Relaxed surfaces of Li2Ru2Fe2O9 (P3c1)

Miller indices refer to the conventional cell with roughly a = 5.0 Å, c = 13.6 Å. A slab's termination, or an adsorbate's site, needn't be the most stable one. Unless it was free, the lattice is the bulk crystal's, which may come from another functional.

A (01-12) slab (12 Fe, 12 Li, 54 O and 12 Ru atoms), relaxed in r2SCAN with the first 30 atoms held:
90
Lattice="5.0045 0 0 0 16.0626 0 0 0 24.0513" pbc="T T F"
O 4.123 2.194 10.882
O 3.373 4.803 10.859
O 3.384 10.225 10.882
O 4.134 12.834 10.859
O 4.182 7.537 10.954
O 3.324 15.568 10.954
Fe 2.502 6.7 11.241
Fe 0 14.731 11.241
Ru 2.502 1.268 11.29
Ru 0 3.874 11.336
Ru 0 9.299 11.29
Ru 2.502 11.905 11.336
O 1.022 0.121 11.914
O 1.557 2.825 11.867
O 0.902 5.485 11.923
O 1.48 8.152 11.914
O 0.945 10.856 11.867
O 1.6 13.516 11.923
Li 2.502 4.286 12.788
Fe 0 6.915 12.819
Li 0 12.317 12.788
Fe 2.502 14.946 12.819
Li 0 1.47 12.877
Li 2.502 9.501 12.877
O 3.16 0.889 13.112
O 4.347 8.92 13.112
O 4.329 3.649 13.153
O 3.232 6.299 13.193
O 3.178 11.681 13.153
O 4.275 14.33 13.193
O 1.034 2.652 7.145
O 1.007 7.973 7.098
O 1.468 10.683 7.145
O 1.495 16.005 7.098
O 1.623 5.301 7.208
O 0.88 13.332 7.208
Ru 2.377 1.548 7.715
Ru 2.419 6.949 7.684
Ru 0.125 9.58 7.715
Ru 0.083 14.98 7.684
Fe 0.153 4.24 7.751
Fe 2.349 12.272 7.751
O 3.966 0.448 7.99
O 3.54 8.48 7.99
O 3.516 3.129 8.239
O 3.998 5.742 8.163
O 3.991 11.16 8.239
O 3.509 13.773 8.163
Li 4.898 1.828 9.123
Fe 2.642 4.551 9.126
Li 2.608 9.86 9.123
Fe 4.865 12.583 9.126
Li 4.94 7.126 9.211
Li 2.566 15.158 9.211
O 1.834 6.614 9.442
O 0.668 14.645 9.442
O 1.756 1.224 9.479
O 0.746 9.255 9.479
O 0.819 3.982 9.558
O 1.683 12.013 9.558
O 0.845 1.868 14.494
O 1.632 4.504 14.487
O 0.859 7.123 14.515
O 1.657 9.9 14.494
O 0.87 12.535 14.487
O 1.644 15.154 14.515
Fe 2.503 0.957 14.913
Ru 0.027 3.632 14.95
Fe 0 8.988 14.913
Ru 2.476 11.664 14.95
Ru 2.457 6.189 15.085
Ru 0.046 14.22 15.085
O 4.061 5.128 15.584
O 3.445 13.159 15.584
O 3.563 2.377 15.687
O 3.367 7.879 15.706
O 3.944 10.408 15.687
O 4.14 15.91 15.706
Fe 0.1 1.338 16.303
Fe 2.402 9.369 16.303
Li 0.107 6.721 16.494
Li 2.395 14.752 16.494
Li 2.44 3.845 16.584
Li 0.062 11.877 16.584
O 1.569 0.565 16.72
O 0.673 3.053 16.704
O 1.803 5.833 16.727
O 0.933 8.596 16.72
O 1.829 11.084 16.704
O 0.699 13.863 16.726

A (11-20) slab (20 Fe, 20 Li, 90 O and 20 Ru atoms, net moment 2 μB), relaxed in r2SCAN:
150
Lattice="8.668 0 0 0 13.523 0 0 0 27.6923" pbc="T T F"
O 1.051 10.39 7.282
O 1.687 1.161 7.369
O 0.166 3.48 7.843
O 5.55 3.613 7.936
O 2.513 7.972 7.933
O 3.15 12.467 7.956
O 2.976 3.432 8.19
O 8.603 7.894 8.171
O 5.949 12.384 8.221
Li 4.234 1.761 8.567
Ru 1.378 2.491 8.641
Ru 1.356 9.315 8.61
Li 7.254 3.95 8.726
Fe 1.734 13.357 8.691
Ru 4.364 4.491 8.928
Fe 1.543 6.645 8.938
Li 7.139 10.85 8.923
Ru 4.377 11.521 8.909
Fe 7.038 0.166 9.039
Li 4.018 8.603 9.042
Fe 7.368 6.944 9.106
O 0.013 0.986 9.207
O 2.967 10.209 9.32
O 5.806 5.832 9.418
O 5.575 10.064 9.593
O 2.742 1.166 9.697
O 8.635 5.624 9.654
O 2.965 5.721 9.698
O 5.769 1.274 9.754
O 0.074 10.289 9.766
O 1.553 7.967 10.357
O 1.193 3.363 10.456
O 4.413 3.56 10.528
O 4.263 12.375 10.544
O 1.461 12.466 10.537
O 7.249 12.454 10.501
O 7.204 3.45 10.629
O 7.039 7.951 10.597
O 4.45 7.896 10.732
Li 0.025 1.695 11.174
Li 2.85 10.846 11.244
Li 2.752 4.171 11.334
Ru 8.653 4.576 11.304
Fe 5.734 6.391 11.344
Li 0.049 8.646 11.327
Ru 0.035 11.408 11.324
Fe 2.815 0.276 11.355
Ru 5.756 2.438 11.353
Fe 2.849 7.029 11.372
Ru 5.764 9.231 11.36
Fe 5.752 13.151 11.506
O 4.442 1.113 12.003
O 7.236 10.268 11.988
O 7.001 1.141 12.131
O 1.445 5.637 12.059
O 4.21 5.659 12.225
O 7.276 5.671 12.204
O 1.28 10.222 12.225
O 4.433 10.235 12.27
O 1.484 1.155 12.368
O 0.09 3.467 12.894
O 5.859 7.941 12.85
O 5.601 3.422 12.979
O 2.946 12.419 12.952
O 8.557 12.455 12.989
O 2.649 7.914 13.052
O 2.902 3.44 13.159
O 0.095 7.941 13.163
O 5.787 12.405 13.197
Li 4.301 1.751 13.838
Ru 1.409 2.45 13.838
Li 7.207 4.201 13.844
Ru 4.291 4.603 13.833
Fe 1.427 6.375 13.826
Fe 7.241 7.055 13.8
Li 7.206 10.967 13.845
Fe 7.241 0.299 13.898
Li 4.307 8.514 13.857
Ru 1.407 9.214 13.861
Ru 4.289 11.365 13.869
Fe 1.422 13.129 13.87
O 0.094 1.187 14.541
O 5.794 5.645 14.501
O 2.898 10.204 14.539
O 2.645 1.152 14.648
O 2.951 5.66 14.744
O 8.565 5.69 14.704
O 5.6 10.182 14.719
O 5.851 1.176 14.838
O 0.085 10.226 14.801
O 1.49 7.909 15.333
O 4.433 3.479 15.428
O 1.294 3.483 15.462
O 4.2 12.418 15.474
O 7.269 12.432 15.49
O 7.006 7.895 15.569
O 1.436 12.402 15.641
O 7.242 3.497 15.688
O 4.446 7.872 15.688
Fe 5.765 6.385 16.197
Fe 2.836 0.275 16.334
Ru 5.768 2.47 16.332
Fe 2.828 7.033 16.341
Ru 5.755 9.196 16.345
Fe 5.726 13.155 16.349
Li 0.028 1.888 16.398
Ru 0.048 4.643 16.363
Li 2.744 10.932 16.362
Ru 8.644 11.339 16.392
Li 2.861 4.072 16.491
Li 0.031 8.46 16.519
O 4.442 1.14 16.956
O 7.022 1.175 17.096
O 7.198 10.211 17.067
O 4.279 5.625 17.156
O 1.47 5.674 17.182
O 7.279 5.667 17.193
O 1.186 10.125 17.238
O 4.404 10.313 17.168
O 1.542 1.221 17.345
O 0.047 3.405 17.876
O 5.779 8.021 17.934
O 2.747 7.931 17.996
O 8.616 12.381 18.042
O 2.947 12.498 18.005
O 5.587 3.31 18.084
O 5.787 12.591 18.275
O 3 3.459 18.429
O 0.024 7.747 18.474
Fe 7.349 0.177 18.598
Li 4.015 1.85 18.645
Fe 7.054 6.918 18.658
Li 7.155 4.062 18.755
Ru 4.391 4.761 18.793
Ru 4.344 11.257 18.762
Fe 1.503 13.416 18.757
Fe 1.76 6.6 19.012
Li 7.237 10.705 18.97
Ru 1.326 2.591 19.143
Li 4.248 8.534 19.12
Ru 1.367 9.249 19.052
O 5.995 5.61 19.477
O 2.956 10.204 19.5
O 8.598 1.096 19.553
O 2.498 1.236 19.726
O 5.53 10.364 19.748
O 3.182 5.726 19.754
O 0.148 10.23 19.85
O 1.678 7.924 20.331
O 0.989 3.679 20.392

A (01-12) slab (12 Fe, 12 Li, 54 O and 12 Ru atoms, net moment 0.3 μB), relaxed in r2SCAN with the first 38 atoms held:
90
Lattice="5.0045 0 0 0 16.0626 0 0 0 25.3664" pbc="T T F"
Li 2.502 3.808 10.544
Li 0 11.84 10.544
O 0.658 3.228 10.779
O 1.827 5.988 10.819
O 1.844 11.259 10.779
O 0.676 14.019 10.819
O 1.772 0.606 10.859
O 0.73 8.637 10.859
O 4.134 1.449 12.174
O 4.123 6.871 12.197
O 3.373 9.48 12.174
O 3.384 14.903 12.197
O 3.324 4.183 12.269
O 4.182 12.214 12.269
Fe 0 3.346 12.556
Ru 2.502 5.946 12.606
Fe 2.502 11.377 12.556
Ru 0 13.977 12.606
Ru 2.502 0.52 12.651
Ru 0 8.551 12.651
O 1.6 2.131 13.238
O 1.022 4.798 13.229
O 1.557 7.503 13.182
O 0.902 10.163 13.238
O 1.48 12.829 13.229
O 0.945 15.534 13.182
Li 0 0.932 14.103
Fe 2.502 3.561 14.134
Li 2.502 8.963 14.103
Fe 0 11.592 14.134
Li 0 6.147 14.192
Li 2.502 14.179 14.192
O 3.16 5.567 14.427
O 4.347 13.598 14.427
O 3.178 0.296 14.468
O 4.275 2.945 14.508
O 4.329 8.327 14.468
O 3.232 10.976 14.508
O 3.132 6.429 7.263
O 1.465 4.606 8.447
O 0.992 12.631 8.457
O 1.482 15.338 8.466
O 0.878 1.93 8.557
O 0.881 7.264 8.575
O 1.599 9.951 8.554
Ru 2.417 6.27 8.815
Fe 2.365 0.898 9.035
Ru 0.055 3.601 9.049
Fe 0.094 8.904 9.035
Ru 2.422 11.601 9.011
Ru 0.116 14.255 9.026
O 3.523 13.155 9.304
O 3.952 5.083 9.439
O 3.514 2.386 9.488
O 3.434 7.815 9.537
O 3.978 10.417 9.493
O 4.009 15.846 9.53
Fe 4.9 1.178 10.435
Li 4.947 6.504 10.423
Li 2.596 14.578 10.416
Fe 2.579 9.201 10.463
O 0.894 1.11 15.828
O 1.654 3.766 15.842
O 0.862 6.546 15.81
O 1.595 9.247 15.813
O 0.872 11.891 15.893
O 1.772 14.493 15.901
Fe 0.06 13.685 16.098
Fe 2.528 5.622 16.208
Ru 2.518 0.294 16.274
Ru 0.02 8.277 16.255
Ru 0.057 2.844 16.395
Ru 2.473 10.87 16.415
O 3.428 1.807 16.893
O 4.004 9.756 16.931
O 4.181 15.179 16.949
O 4.164 4.522 17.02
O 3.579 7.045 16.999
O 3.539 12.518 17.15
Fe 0.13 6.009 17.625
Li 4.996 11.184 17.635
Fe 2.716 14.126 17.6
Li 2.39 3.374 17.816
Li 0.227 0.544 17.912
Li 2.463 8.511 17.873
O 0.702 2.477 18.044
O 1.595 5.242 18.045
O 0.692 7.735 18.016
O 1.768 10.644 18.066
O 1.925 15.716 18.1

A (0001) slab (4 Fe, 4 Li, 18 O and 4 Ru atoms), relaxed in r2SCAN with the first 12 atoms held:
30
Lattice="5.0045 0 0 -2.5022 4.334 0 0 0 27.2726" pbc="T T F"
Li 0 2.889 11.104
Ru 0 0 11.541
O -0.73 1.463 12.581
O 1.6 2.971 12.581
O -0.871 4.235 12.581
Fe 2.502 1.445 13.301
Fe 0 2.889 13.971
O 3.16 0.116 14.831
O 1.022 1.539 14.831
O 3.324 2.679 14.831
Li 0 0 15.447
Ru 2.502 1.445 16.134
Fe 0 2.889 7.793
O 1.748 0.116 8.124
O 4.03 1.456 8.124
O 1.729 2.762 8.124
Li 0 0 8.863
Ru 2.502 1.445 9.305
O 3.436 0.107 10.362
O 0.877 1.305 10.362
O 3.194 2.922 10.362
O 1.61 0.141 17.222
O 4.077 1.324 17.222
O 1.819 2.869 17.222
Li 0 2.889 18.15
Ru 0 0 18.421
Fe 2.502 1.445 19.057
O 0.721 1.407 19.401
O -1.644 3.006 19.401
O 0.923 4.255 19.401

A (01-13) slab (16 Fe, 16 Li, 72 O and 16 Ru atoms, net moment 1.6 μB), relaxed in r2SCAN with the first 48 atoms held:
120
Lattice="5.0045 0 0 -2.5022 18.7597 0 0 0 27.8294" pbc="T T F"
Li 0 17.014 11.4
O -0.822 6.836 11.458
O 0.945 10.269 11.708
O -1.844 16.49 11.744
Fe 2.502 14.466 11.846
O 3.373 4.135 11.896
Fe 2.502 6.07 11.902
O 1.48 7.625 12.28
Li 0 11.881 12.327
O -0.73 13.934 12.332
O 4.123 1.58 12.426
Ru 0 3.317 12.546
O 0.902 5.011 12.808
O 3.178 11.328 12.809
Ru 2.502 0.752 13.007
Li 2.502 9.136 12.963
O 0.822 17.717 13.02
O 1.557 2.391 13.27
O -0.658 8.612 13.306
Fe 0 6.588 13.408
O 1.632 15.017 13.458
Fe 2.502 16.952 13.464
O -1.48 18.507 13.842
Li 2.502 4.003 13.889
O 3.232 6.056 13.895
O 0.882 12.462 13.989
Ru 0 14.198 14.108
O 4.329 3.45 14.371
O -0.902 15.893 14.37
Li 0 1.258 14.525
O 1.68 9.839 14.582
Ru 2.502 11.634 14.569
O -1.557 13.273 14.832
O 3.16 0.734 14.868
O 0.871 7.139 15.02
Fe 0 9.074 15.027
Fe 0 17.47 14.97
O -1.022 10.629 15.404
Li 2.502 14.885 15.452
O 1.772 16.938 15.457
O 1.62 4.584 15.551
Ru 2.502 6.32 15.67
O 3.404 8.015 15.932
O 0.676 14.332 15.933
O 0.822 1.962 16.144
Ru 0 3.756 16.131
Li 0 12.14 16.087
O 4.06 5.395 16.394
O 1.429 9.243 7.047
O -1.611 12.174 7.407
O 1.075 6.538 7.559
Fe 2.553 10.576 7.604
Ru 0.172 8.196 7.909
O 1.633 3.908 8.21
O -0.868 9.837 8.235
Ru 2.448 5.601 8.345
O 3.592 7.161 8.379
Li 2.509 13.564 8.379
Fe -0.147 11.726 8.611
O 0.643 13.429 8.624
O 1.025 1.307 8.677
Fe 0.155 2.976 8.952
O 4.015 4.528 9.069
O 1.653 10.939 9.241
O -1.008 17.406 9.179
Ru 2.376 0.341 9.448
Li 2.666 8.499 9.448
O 3.509 2 9.646
O 0.788 8.199 9.706
O -1.699 14.778 9.784
Li -0.044 6.081 9.852
O 1.479 18.118 9.927
Ru 2.551 16.544 9.95
Fe 2.64 3.56 10.247
O 1.856 5.631 10.155
O -0.958 12.083 10.295
Fe 0.017 13.981 10.297
O 1.003 15.534 10.688
Li -0.097 0.915 10.771
O 0.818 3.079 10.782
O 3.399 9.474 10.866
Ru 2.468 11.213 10.983
O 1.747 0.355 11.244
O 1.588 12.904 11.258
Ru 0.001 8.648 11.462
O 1.839 11.634 16.434
Fe 2.448 9.593 16.52
Fe 2.499 1.12 16.64
O -0.859 18.021 16.602
Li 0.026 7.061 16.941
O 0.731 9.054 17.015
O 3.541 2.694 17.095
O -1.631 15.449 17.064
Ru 2.542 17.201 17.342
O 1.809 6.355 17.564
O -0.85 12.861 17.595
O 4.121 0.228 17.652
Li 2.406 4.187 17.685
Ru -0.028 14.674 17.69
Fe 0.076 1.808 17.976
O 0.616 3.592 17.989
O 0.941 16.269 18.032
O 3.314 10.154 18.14
Fe 2.49 12.053 18.173
O 1.548 1.138 18.525
O -0.908 7.568 18.523
O 1.43 13.595 18.667
Li -0.106 17.99 18.65
Ru -0.113 9.368 18.913
O -1.808 17.173 19.02
Ru 2.498 6.962 19.192
O 0.837 11.124 19.213
Li 2.551 15.201 19.281
Fe -0.12 12.708 19.481
O -0.681 14.467 19.528
O 1.491 8.401 19.616
O -1.6 12.043 20.031
Li 2.514 10.256 20.224
O 2.652 5.678 20.257
O -0.828 9.351 20.535

A (10-14) slab (16 Fe, 16 Li, 72 O and 16 Ru atoms), relaxed in r2SCAN with the first 52 atoms held:
120
Lattice="5.0045 0 0 0 21.9866 0 0 0 25.0937" pbc="T T F"
O 3.232 1.206 10.814
O 1.844 4.945 10.751
O 3.178 8.576 10.838
O 1.772 12.199 10.814
O 3.16 15.938 10.751
O 1.827 19.57 10.838
Ru 2.502 10.406 10.894
Ru 2.502 21.399 10.894
Fe 2.502 3.186 11.033
Ru 2.502 6.794 10.961
Fe 2.502 14.179 11.033
Ru 2.502 17.787 10.961
Li 0 5.232 11.308
Li 0 16.226 11.308
Fe 0 1.634 11.393
Li 0 8.998 11.438
Fe 0 12.628 11.393
Li 0 19.992 11.438
O 4.182 3.549 11.84
O 0.882 7.286 11.845
O 4.134 10.967 11.775
O 0.822 14.542 11.84
O 4.123 18.279 11.845
O 0.871 21.961 11.775
O 1.48 2.65 12.541
O 3.525 13.643 12.541
O 3.447 6.363 12.564
O 1.6 9.971 12.552
O 1.557 17.357 12.564
O 3.404 20.964 12.552
O 4.347 1.528 13.417
O 0.658 12.521 13.417
O 0.676 5.159 13.504
O 4.275 8.782 13.48
O 4.329 16.152 13.504
O 0.73 19.775 13.48
Ru 0 3.377 13.627
Ru 0 6.989 13.559
Ru 0 14.37 13.627
Ru 0 17.982 13.559
Fe 0 10.762 13.699
Fe 0 21.755 13.699
Li 2.502 1.815 13.974
Li 2.502 12.808 13.974
Li 2.502 5.581 14.104
Fe 2.502 9.21 14.059
Li 2.502 16.574 14.104
Fe 2.502 20.204 14.059
O 1.632 7.55 14.44
O 3.373 18.543 14.44
O 1.68 0.131 14.506
O 3.324 11.125 14.506
O 0.475 10.016 6.7
O 4.53 21.009 6.7
O 0.819 2.436 6.806
O 4.185 13.429 6.806
O 0.647 4.869 8.044
O 4.358 15.862 8.044
Ru 0.056 2.853 8.245
O 4.371 8.275 8.157
Ru 4.948 13.846 8.245
O 0.633 19.268 8.157
Ru 0.035 10.275 8.289
Ru 4.969 21.269 8.289
O 4.308 1.045 8.466
Fe 0.03 6.688 8.533
O 0.696 12.039 8.466
Fe 4.974 17.682 8.533
O 3.318 3.464 8.591
O 1.687 14.457 8.591
Li 2.515 1.395 8.803
Fe 2.334 5.042 8.837
Li 2.658 8.69 8.776
Li 2.49 12.388 8.803
Fe 2.67 16.036 8.837
Li 2.347 19.683 8.776
O 3.319 10.642 9.014
O 1.685 21.636 9.014
O 1.796 6.998 9.099
O 3.208 17.992 9.099
O 1.007 2.471 9.838
O 1 9.71 9.798
O 3.998 13.464 9.838
O 4.005 20.703 9.798
O 3.962 6.007 9.896
O 1.042 17 9.896
O 3.423 3.875 14.461
O 1.581 14.869 14.461
O 0.954 2.96 15.215
O 4.1 6.578 15.219
O 4.051 13.953 15.215
O 0.904 17.571 15.219
O 0.959 10.247 15.308
O 4.045 21.241 15.308
O 1.814 5.4 16.118
O 3.112 9.02 16.064
O 3.191 16.393 16.118
O 1.892 20.014 16.064
O 3.351 1.764 16.191
Fe 2.324 7.336 16.239
O 1.654 12.757 16.191
Fe 2.68 18.329 16.239
Ru 2.541 0.053 16.259
Ru 2.524 3.576 16.27
Ru 2.463 11.046 16.259
Ru 2.48 14.57 16.27
Li 4.942 9.001 16.491
Li 0.062 19.995 16.49
Fe 0.055 5.791 16.667
Fe 4.95 16.784 16.667
Li 0.002 2.59 16.95
Li 5.002 13.583 16.95
O 4.07 4.327 17.098
O 0.935 15.32 17.098
O 0.756 7.456 17.245
O 4.249 18.45 17.245
O 1.655 3.137 17.752
O 3.104 10.96 17.792
O 3.349 14.13 17.752
O 1.901 21.953 17.792

A (01-11) slab (12 Fe, 12 Li, 54 O and 12 Ru atoms, net moment 1.6 μB), relaxed in r2SCAN with the first 33 atoms held:
90
Lattice="5.0045 0 0 -2.5022 14.2005 0 0 0 26.6588" pbc="T T F"
O 4.329 3.698 11.194
O 1.48 8.368 11.154
O -0.871 13.164 11.337
Ru 2.502 12.143 11.56
Fe 0 6.94 11.711
O 0.945 10.994 11.804
O 3.232 6.248 11.913
O 0.822 1.581 12.132
Fe 2.502 0.698 12.194
Li 2.502 9.424 12.432
O -0.658 8.802 12.509
O 1.6 13.55 12.541
O 1.62 4.197 12.753
Ru 0 3.198 12.91
Li 0 12.168 13.069
O 3.525 1.929 13.217
O -1.827 11.46 13.258
O 0.871 6.725 13.401
Ru 2.502 5.704 13.624
Fe 0 0.501 13.774
O 4.06 4.555 13.867
O -0.73 14.01 13.977
O 1.68 9.343 14.196
Fe 0 8.46 14.258
Li 2.502 2.985 14.495
O 0.658 2.363 14.573
O 3.404 7.111 14.605
O 0.882 11.959 14.816
Ru 2.502 10.96 14.973
Li 0 5.73 15.133
O 1.827 5.021 15.322
O -1.022 9.691 15.281
O 4.134 0.286 15.464
O -0.424 9.592 6.729
O 1.712 11.929 7.207
Ru 0.174 10.987 7.511
O 0.663 4.942 7.771
O 3.406 0.367 7.878
Fe 2.222 5.782 7.858
Fe 2.388 13.494 8.167
O 1.938 7.497 8.287
Li 0.228 8.301 8.323
O -0.936 12.268 8.386
O 4.051 2.946 8.57
Ru 2.563 1.859 8.735
O 1.034 0.597 8.951
Li 2.495 10.942 9.003
O 0.771 10.103 9.117
O 3.377 5.454 9.244
Ru -0.016 4.348 9.45
O 1.529 3.221 9.629
Fe -0.072 13.452 9.667
O 1.729 12.694 9.843
O -0.811 8.084 10.001
Fe 2.53 7.191 10.155
Li 0.037 1.636 10.363
O 0.889 5.783 10.448
O 3.19 0.98 10.497
O -1.625 10.675 10.652
Ru -0.005 9.651 10.854
Li 2.473 4.407 10.986
Ru -0.005 13.474 15.671
Fe 2.494 8.226 15.837
O 0.759 7.566 16.032
O -1.559 12.33 15.981
O 3.364 2.954 16.149
Fe 0.014 2.004 16.326
Li -0.035 10.735 16.461
O 1.796 10.145 16.629
O 1.641 0.675 16.784
O -0.89 5.551 16.867
Ru 2.543 4.542 17.033
Li 2.447 13.652 17.175
O 1.08 3.129 17.443
O 0.741 12.676 17.403
O 3.433 8.121 17.568
Fe 2.627 1.987 17.777
Ru 0.032 7.061 17.871
O 4.088 1.112 17.968
O 1.541 5.766 18.064
Fe 2.376 9.67 18.33
O -0.928 10.655 18.384
O 3.207 3.526 18.588
Li -0.049 4.412 18.668
O 1.106 8.366 18.767
Ru 0.15 11.962 18.986
Li 2.55 6.945 19.141
O -0.674 6.337 19.374
O 1.625 11.084 19.475
O -0.505 13.022 20.111
